Relaxed surfaces of CsK5Mg6F18 (Cmcm)

Miller indices refer to the conventional cell with roughly a = 4.0 Å, b = 98.5 Å, c = 4.0 Å. A slab's termination, or an adsorbate's site, needn't be the most stable one. Unless it was free, the lattice is the bulk crystal's, which may come from another functional.

A (010) slab (2 Cs, 36 F, 10 K and 12 Mg atoms), relaxed in r2SCAN+rVV10:
60
Lattice="3.9687 0 0 0 3.9908 0 0 0 62.7529" pbc="T T F"
Cs 0 2.993 8.188
F 1.984 0.998 8.515
F 0 0.998 10.509
Mg 1.984 0.998 10.504
F 1.984 2.993 10.509
F 1.984 0.998 12.481
K 0 2.993 12.481
F 0 0.998 14.458
Mg 1.984 0.998 14.458
F 1.984 2.993 14.458
F 1.984 0.998 16.435
K 0 2.993 16.435
F 0 0.998 18.412
Mg 1.984 0.998 18.411
F 1.984 2.993 18.412
F 1.984 0.998 20.388
K 0 2.993 20.388
F 0 0.998 22.365
Mg 1.984 0.998 22.364
F 1.984 2.993 22.365
F 1.984 0.998 24.341
K 0 2.993 24.343
F 0 0.998 26.314
Mg 1.984 0.998 26.316
F 1.984 2.993 26.326
F 1.984 0.998 28.292
K 0 2.993 28.315
F 0 0.998 30.132
Mg 1.984 0.998 30.252
F 1.984 2.993 30.471
F 1.984 0.998 32.282
Mg 1.984 2.993 32.501
F 0 2.993 32.621
K 0 0.998 34.438
F 1.984 2.993 34.461
F 1.984 0.998 36.427
F 0 2.993 36.439
Mg 1.984 2.993 36.437
K 0 0.998 38.41
F 1.984 2.993 38.412
F 1.984 0.998 40.388
F 0 2.993 40.388
Mg 1.984 2.993 40.389
K 0 0.998 42.364
F 1.984 2.993 42.365
F 1.984 0.998 44.341
F 0 2.993 44.341
Mg 1.984 2.993 44.342
K 0 0.998 46.318
F 1.984 2.993 46.318
F 1.984 0.998 48.295
F 0 2.993 48.295
Mg 1.984 2.993 48.295
K 0 0.998 50.272
F 1.984 2.993 50.272
F 1.984 0.998 52.244
F 0 2.993 52.244
Mg 1.984 2.993 52.249
F 1.984 2.993 54.238
Cs 0 0.998 54.565

A (001) slab (6 Cs, 108 F, 30 K and 36 Mg atoms), relaxed in r2SCAN+rVV10 with the first 60 atoms held:
180
Lattice="3.9687 0 0 -1.9843 49.274 0 0 0 26.3569" pbc="T T F"
Mg 0 1.125 12.181
F 1.984 1.245 12.181
F 0 3.085 12.181
Mg 0 5.061 12.181
F 1.984 5.063 12.181
F 0 7.036 12.181
Mg 0 9.013 12.181
F 1.984 9.013 12.181
F 0 10.99 12.181
Mg 0 12.967 12.181
F 1.984 12.967 12.181
F 0 14.944 12.181
Mg 0 16.92 12.181
F 1.984 16.921 12.181
F 0 18.897 12.181
Mg 0 20.873 12.181
F 1.984 20.869 12.181
F 0 22.87 12.181
Cs 0 26.088 12.181
F 1.984 28.405 12.181
K 0 30.375 12.181
F 1.984 32.353 12.181
K 0 34.33 12.181
F 1.984 36.307 12.181
K 0 38.284 12.181
F 1.984 40.261 12.181
K 0 42.24 12.181
F 1.984 44.223 12.181
K 0 46.213 12.181
F 1.984 48.369 12.181
F 0 0.905 14.176
K 1.984 3.061 14.176
F 0 5.051 14.176
K 1.984 7.034 14.176
F 0 9.013 14.176
K 1.984 10.99 14.176
F 0 12.967 14.176
K 1.984 14.944 14.176
F 0 16.921 14.176
K 1.984 18.899 14.176
F 0 20.869 14.176
Cs 1.984 23.186 14.176
F 1.984 26.405 14.176
F 0 28.405 14.176
Mg 1.984 28.401 14.176
F 1.984 30.377 14.176
F 0 32.353 14.176
Mg 1.984 32.354 14.176
F 1.984 34.33 14.176
F 0 36.307 14.176
Mg 1.984 36.307 14.176
F 1.984 38.284 14.176
F 0 40.261 14.176
Mg 1.984 40.261 14.176
F 1.984 42.238 14.176
F 0 44.211 14.176
Mg 1.984 44.213 14.176
F 1.984 46.189 14.176
F 0 48.029 14.176
Mg 1.984 48.149 14.176
Cs 0 26.315 7.904
F 1.984 1.164 7.955
F 0 22.696 7.956
F 0 10.968 8.146
F 0 14.9 8.143
F 0 18.813 8.119
F 1.984 20.735 8.129
F 1.984 28.478 8.142
Mg 0 1.112 8.2
F 0 3.081 8.235
F 1.984 5.05 8.158
F 0 7.027 8.153
F 1.984 8.997 8.162
F 1.984 12.932 8.164
F 1.984 16.853 8.168
Mg 0 20.78 8.214
F 1.984 32.362 8.219
F 1.984 36.311 8.218
F 1.984 40.272 8.216
F 1.984 44.261 8.21
F 1.984 48.404 8.221
Mg 0 5.058 8.283
Mg 0 9 8.268
Mg 0 12.939 8.267
Mg 0 16.868 8.266
K 0 30.436 8.29
K 0 34.35 8.292
K 0 38.298 8.287
K 0 42.262 8.284
K 0 46.273 8.265
Cs 1.984 23.14 9.957
F 1.984 26.379 9.993
K 1.984 3.039 10.145
K 1.984 18.882 10.137
F 0 28.386 10.149
Mg 1.984 28.385 10.148
F 0 0.945 10.182
F 0 5.065 10.212
K 1.984 7.032 10.156
F 0 9.006 10.205
K 1.984 10.982 10.151
F 0 12.949 10.205
K 1.984 14.929 10.151
F 0 16.89 10.205
F 0 20.826 10.179
F 1.984 30.37 10.198
F 0 32.354 10.208
Mg 1.984 32.357 10.19
F 1.984 34.334 10.209
F 0 36.313 10.208
Mg 1.984 36.314 10.186
F 1.984 38.292 10.206
F 0 40.273 10.207
Mg 1.984 40.272 10.182
F 1.984 42.254 10.2
F 0 44.236 10.202
Mg 1.984 44.234 10.178
F 1.984 46.215 10.198
F 0 48.058 10.21
Mg 1.984 48.174 10.18
F 1.984 1.216 16.147
F 1.984 9.001 16.149
F 1.984 12.961 16.149
F 0 14.94 16.148
F 1.984 16.92 16.149
F 1.984 44.209 16.145
Mg 0 1.1 16.177
F 0 3.059 16.159
Mg 0 5.04 16.179
F 1.984 5.038 16.155
F 0 7.02 16.157
Mg 0 9.002 16.174
F 0 10.982 16.151
Mg 0 12.96 16.171
Mg 0 16.917 16.167
F 0 18.905 16.159
Mg 0 20.889 16.209
F 1.984 20.888 16.208
F 1.984 28.448 16.178
K 0 30.392 16.22
F 1.984 32.384 16.152
K 0 34.345 16.206
F 1.984 36.325 16.152
K 0 38.293 16.206
F 1.984 40.268 16.152
K 0 42.242 16.201
K 0 46.235 16.212
F 1.984 48.329 16.175
F 0 22.895 16.364
Cs 0 26.134 16.399
F 0 0.87 18.136
K 1.984 3.001 18.092
F 0 5.013 18.147
K 1.984 7.012 18.073
F 0 9.002 18.141
K 1.984 10.976 18.069
F 0 12.963 18.139
K 1.984 14.924 18.065
F 0 16.912 18.138
K 1.984 18.838 18.067
Mg 1.984 28.494 18.143
Mg 1.984 32.406 18.091
Mg 1.984 36.335 18.09
Mg 1.984 40.274 18.089
Mg 1.984 44.216 18.074
F 1.984 46.193 18.122
F 0 20.796 18.215
F 0 28.539 18.228
F 1.984 30.461 18.238
F 0 32.422 18.189
F 1.984 34.374 18.214
F 0 36.342 18.193
F 1.984 38.306 18.211
F 0 40.277 18.194
F 1.984 42.247 18.203
F 0 44.224 18.199
Mg 1.984 48.162 18.157
F 1.984 26.578 18.401
F 0 48.11 18.402
Cs 1.984 22.959 18.453
